Relaxed surfaces of AuGeTe (Pmn21)

Miller indices refer to the conventional cell with roughly a = 4.3 Å, b = 8.7 Å, c = 4.4 Å. A slab's termination, or an adsorbate's site, needn't be the most stable one. Unless it was free, the lattice is the bulk crystal's, which may come from another functional.

A (010) slab (4 Au, 4 Ge and 4 Te atoms), relaxed in r2SCAN+rVV10:
12
Lattice="4.1669 0 0 0 4.3904 0 0 0 28.3696" pbc="T T F"
Te 2.083 3.149 7.137
Au 0 0.015 8.421
Ge 2.083 1.32 9.082
Ge 0 3.512 10.895
Au 2.083 2.207 11.559
Te 0 0.945 12.849
Te 2.083 3.14 15.521
Au 0 0.012 16.811
Ge 2.083 1.316 17.475
Ge 0 3.515 19.288
Au 2.083 2.21 19.948
Te 0 0.953 21.233
